Relaxed structures: MnPd8

Biaxial strain was applied to MnPd8 in the (110) plane. Positive strain is tensile. Indices refer to the conventional cell of the ordered crystal (I4/mmm). On the cubic axes of the simpler crystal in which Mn and Pd aren't told apart, (110) is of the type {100}. The atoms and the rest of the lattice relaxed, so that the only stress is the imposed one.

MnPd8 (I4/mmm), -0.5% biaxial strain in the (110) plane, spin-polarized, relaxed in r2SCAN:
{"group": "Fmmm", "cell": {"a": 3.877, "b": 11.677, "c": 11.816}, "sites": [["Mn", "4a", 0, 0, 0], ["Pd", "8h", 0, 0.1644, 0.5], ["Pd", "8i", 0, 0, 0.3353], ["Pd", "16m", 0, 0.1657, 0.1656]]}

MnPd8 (I4/mmm), -0.5% biaxial strain in the (110) plane, spin-polarized, relaxed in PBEsol:
{"group": "Fmmm", "cell": {"a": 3.844, "b": 11.539, "c": 11.68}, "sites": [["Mn", "4a", 0, 0, 0], ["Pd", "8h", 0, 0.1642, 0.5], ["Pd", "8i", 0, 0, 0.3355], ["Pd", "16m", 0, 0.1655, 0.1654]]}

MnPd8 (I4/mmm), -0.5% biaxial strain in the (110) plane, spin-polarized, relaxed in HSE06:
{"group": "Fmmm", "cell": {"a": 3.89, "b": 11.694, "c": 11.823}, "sites": [["Mn", "4a", 0, 0, 0], ["Pd", "8h", 0, 0.1645, 0.5], ["Pd", "8i", 0, 0, 0.3353], ["Pd", "16m", 0, 0.1658, 0.1657]]}

MnPd8 (I4/mmm), -1% biaxial strain in the (110) plane, spin-polarized, relaxed in r2SCAN:
{"group": "Fmmm", "cell": {"a": 3.858, "b": 11.618, "c": 11.896}, "sites": [["Mn", "4a", 0, 0, 0], ["Pd", "8h", 0, 0.1643, 0.5], ["Pd", "8i", 0, 0, 0.3353], ["Pd", "16m", 0, 0.1657, 0.1656]]}

MnPd8 (I4/mmm), -1% biaxial strain in the (110) plane, spin-polarized, relaxed in PBEsol:
{"group": "Fmmm", "cell": {"a": 3.825, "b": 11.481, "c": 11.763}, "sites": [["Mn", "4a", 0, 0, 0], ["Pd", "8h", 0, 0.164, 0.5], ["Pd", "8i", 0, 0, 0.3354], ["Pd", "16m", 0, 0.1655, 0.1654]]}

MnPd8 (I4/mmm), -1% biaxial strain in the (110) plane, spin-polarized, relaxed in HSE06:
{"group": "Fmmm", "cell": {"a": 3.87, "b": 11.635, "c": 11.895}, "sites": [["Mn", "4a", 0, 0, 0], ["Pd", "8h", 0, 0.1644, 0.5], ["Pd", "8i", 0, 0, 0.3353], ["Pd", "16m", 0, 0.1658, 0.1658]]}

MnPd8 (I4/mmm), -1.5% biaxial strain in the (110) plane, spin-polarized, relaxed in r2SCAN:
{"group": "Fmmm", "cell": {"a": 3.838, "b": 11.559, "c": 11.978}, "sites": [["Mn", "4a", 0, 0, 0], ["Pd", "8h", 0, 0.1641, 0.5], ["Pd", "8i", 0, 0, 0.3352], ["Pd", "16m", 0, 0.1658, 0.1656]]}

MnPd8 (I4/mmm), -1.5% biaxial strain in the (110) plane, spin-polarized, relaxed in PBEsol:
{"group": "Fmmm", "cell": {"a": 3.806, "b": 11.423, "c": 11.847}, "sites": [["Mn", "4a", 0, 0, 0], ["Pd", "8h", 0, 0.1638, 0.5], ["Pd", "8i", 0, 0, 0.3353], ["Pd", "16m", 0, 0.1656, 0.1654]]}

MnPd8 (I4/mmm), -1.5% biaxial strain in the (110) plane, spin-polarized, relaxed in HSE06:
{"group": "Fmmm", "cell": {"a": 3.85, "b": 11.576, "c": 11.966}, "sites": [["Mn", "4a", 0, 0, 0], ["Pd", "8h", 0, 0.1643, 0.5], ["Pd", "8i", 0, 0, 0.3352], ["Pd", "16m", 0, 0.1658, 0.1658]]}

MnPd8 (I4/mmm), -1.5% biaxial strain in the (110) plane, other dimensions held, spin-polarized, relaxed in r2SCAN:
{"group": "Fmmm", "cell": {"a": 3.838, "b": 11.559, "c": 11.735}, "sites": [["Mn", "4a", 0, 0, 0], ["Pd", "8h", 0, 0.1644, 0.5], ["Pd", "8i", 0, 0, 0.3353], ["Pd", "16m", 0, 0.1657, 0.1656]]}

MnPd8 (I4/mmm), -1.5% biaxial strain in the (110) plane, other dimensions held, spin-polarized, relaxed in PBEsol:
{"group": "Fmmm", "cell": {"a": 3.806, "b": 11.423, "c": 11.597}, "sites": [["Mn", "4a", 0, 0, 0], ["Pd", "8h", 0, 0.1641, 0.5], ["Pd", "8i", 0, 0, 0.3355], ["Pd", "16m", 0, 0.1655, 0.1654]]}

MnPd8 (I4/mmm), -1.5% biaxial strain in the (110) plane, other dimensions held, spin-polarized, relaxed in HSE06:
{"group": "Fmmm", "cell": {"a": 3.85, "b": 11.576, "c": 11.752}, "sites": [["Mn", "4a", 0, 0, 0], ["Pd", "8h", 0, 0.1645, 0.5], ["Pd", "8i", 0, 0, 0.3353], ["Pd", "16m", 0, 0.1658, 0.1658]]}
